Relaxed structures from a DFT study of Cd on Ga's site at the extrinsic stacking fault on (111) in GaAs (F-43m)

They can include metastable forms, forms that only their symmetry keeps from distorting, and reference structures, such as a clean host or a free molecule. Many lattices were held, and may come from another functional. Learned potentials proposed many of the starting structures, and made any amorphous part.

A periodic cell with the fault and a point defect at one site (84 As, 1 Cd and 83 Ga atoms, charge -1), relaxed in r2SCAN:
168
Lattice="12.0318 -6.9465 0 0 13.8931 0 0 0 22.9622" pbc="T T T"
As 6.015 -3.474 2.432
As 10.033 -3.481 2.428
As 4.002 -0.002 2.427
As 8.022 -0.001 2.436
As 2 3.466 2.427
As 6.018 3.473 2.432
As 10.03 3.48 2.427
As 0 6.944 2.432
As 4.011 6.946 2.436
As 8.03 6.944 2.428
As 2.003 10.427 2.427
As 0.001 -0.001 2.564
Ga 8.025 -4.634 3.243
Ga 6.008 -1.155 3.245
Ga 10.028 -1.168 3.245
Ga 4.008 2.313 3.243
Ga 8.03 2.32 3.245
Ga 2.005 5.779 3.245
Ga 6.025 5.792 3.245
Ga 0.001 9.265 3.243
Ga 4.004 9.267 3.245
Ga 1.998 -1.154 3.286
Ga 0.001 2.305 3.286
Ga 10.036 5.793 3.286
As 8.025 -4.633 5.706
As 2.026 -1.17 5.74
As 6.018 -1.162 5.707
As 10.031 -1.158 5.708
As 0.002 2.335 5.74
As 4.011 2.313 5.706
As 8.021 2.315 5.708
As 2.005 5.789 5.707
As 6.018 5.784 5.708
As 10.01 5.777 5.74
As 0.002 9.262 5.706
As 4.015 9.262 5.707
Ga 10.03 -5.791 6.537
Ga 8.026 -2.317 6.528
Ga 2.007 1.156 6.537
Ga 6.017 1.154 6.528
Ga 10.028 1.158 6.528
Ga 4.011 4.63 6.528
Ga 2.009 8.105 6.528
Ga 6.019 8.101 6.528
Ga 0.003 11.578 6.537
Ga 4.023 -2.323 6.553
Ga 0.003 4.642 6.553
Ga 8.014 4.623 6.553
As 10.028 -5.789 9.009
As 4.02 -2.32 9.02
As 8.025 -2.317 9.001
As 2.009 1.157 9.009
As 6.018 1.156 9.001
As 10.029 1.158 9.001
As 0.003 4.638 9.02
As 4.012 4.629 9.001
As 8.017 4.626 9.02
As 2.008 8.104 9.001
As 6.019 8.102 9.001
As 0.002 11.575 9.009
Ga 8.022 -4.632 9.827
Ga 2.008 -1.16 9.827
Ga 6.023 -1.157 9.828
Ga 10.025 -1.155 9.828
Ga 0.002 2.315 9.827
Ga 4.014 2.315 9.827
Ga 8.022 2.309 9.828
Ga 2.012 5.791 9.828
Ga 6.013 5.789 9.828
Ga 10.027 5.787 9.827
Ga 0.002 9.26 9.827
Ga 4.014 9.255 9.828
As 8.02 -4.629 12.279
As 2.006 -1.157 12.279
As 6.02 -1.154 12.279
As 10.024 -1.158 12.278
As 0.002 2.315 12.279
As 4.015 2.317 12.279
As 8.025 2.312 12.278
As 2.011 5.789 12.278
As 6.016 5.792 12.278
As 10.029 5.789 12.279
As 0.002 9.259 12.279
As 4.01 9.259 12.278
Ga 6.012 -3.47 13.099
Ga 10.028 -3.473 13.104
Ga 0.001 0 13.109
Ga 4.012 0 13.104
Ga 8.023 0 13.112
Ga 2.007 3.473 13.104
Ga 6.023 3.476 13.099
Ga 10.028 3.473 13.104
Ga 0.002 6.94 13.099
Ga 4.012 6.946 13.112
Ga 8.023 6.947 13.104
Ga 2.007 10.42 13.104
As 6.004 -3.465 15.562
As 10.026 -3.476 15.57
As 0 0.001 15.576
As 4.008 0.003 15.57
As 8.021 0.001 15.578
As 2.006 3.471 15.57
As 6.028 3.481 15.562
As 10.03 3.476 15.57
As 0 6.934 15.562
As 4.011 6.948 15.578
As 8.024 6.95 15.57
As 2.002 10.422 15.57
Ga 8.007 -4.621 16.378
Ga 2.005 -1.156 16.407
Ga 6.011 -1.153 16.397
Ga 10.026 -1.163 16.397
Ga 0.001 2.316 16.407
Ga 4.026 2.325 16.378
Ga 8.027 2.319 16.397
Ga 2.006 5.784 16.397
Ga 6.021 5.794 16.397
Ga 10.028 5.791 16.407
Ga 0.001 9.246 16.378
Ga 4.006 9.266 16.397
As 7.999 -4.618 18.818
As 6.007 -1.151 18.848
As 10.024 -1.165 18.848
As 4.029 2.328 18.818
As 8.028 2.32 18.848
As 12.03 2.293 18.818
As 2.004 5.781 18.848
As 6.021 5.795 18.848
As 4.001 9.267 18.848
As 1.996 -1.152 18.856
As -0.001 2.307 18.856
As 10.033 5.794 18.856
Ga 9.992 -5.769 19.664
Ga 4 -2.309 19.674
Ga 8.01 -2.313 19.665
Ga 12.031 -2.326 19.674
Ga 2.037 1.178 19.665
Ga 6.02 1.166 19.665
Ga 10.029 1.15 19.665
Ga 4.019 4.634 19.665
Ga 8.029 4.638 19.674
Ga 2 8.097 19.665
Ga 6.009 8.113 19.665
Ga -0.001 11.541 19.665
As 9.928 -5.733 22.079
As 3.994 -2.306 22.127
As 7.996 -2.297 22.121
As 10.02 1.128 22.121
As 2.1 1.213 22.08
As 6.043 1.169 22.121
As -0.001 4.614 22.127
As 8.035 4.64 22.127
As 4.033 4.651 22.121
As 2.008 8.075 22.121
As 5.986 8.115 22.121
As -0.001 11.467 22.08
Cd 12.029 -6.946 22.947
Ga 6 -3.464 22.932
Ga 9.992 -3.47 22.921
Ga 4.029 0.028 22.92
Ga 8.02 0 22.936
Ga 12.03 -0.017 22.932
Ga 10.04 3.443 22.92
Ga 2.038 3.476 22.92
Ga 6.03 3.483 22.932
Ga 4.009 6.947 22.936
Ga 8.001 6.975 22.921
Ga 1.99 10.39 22.92
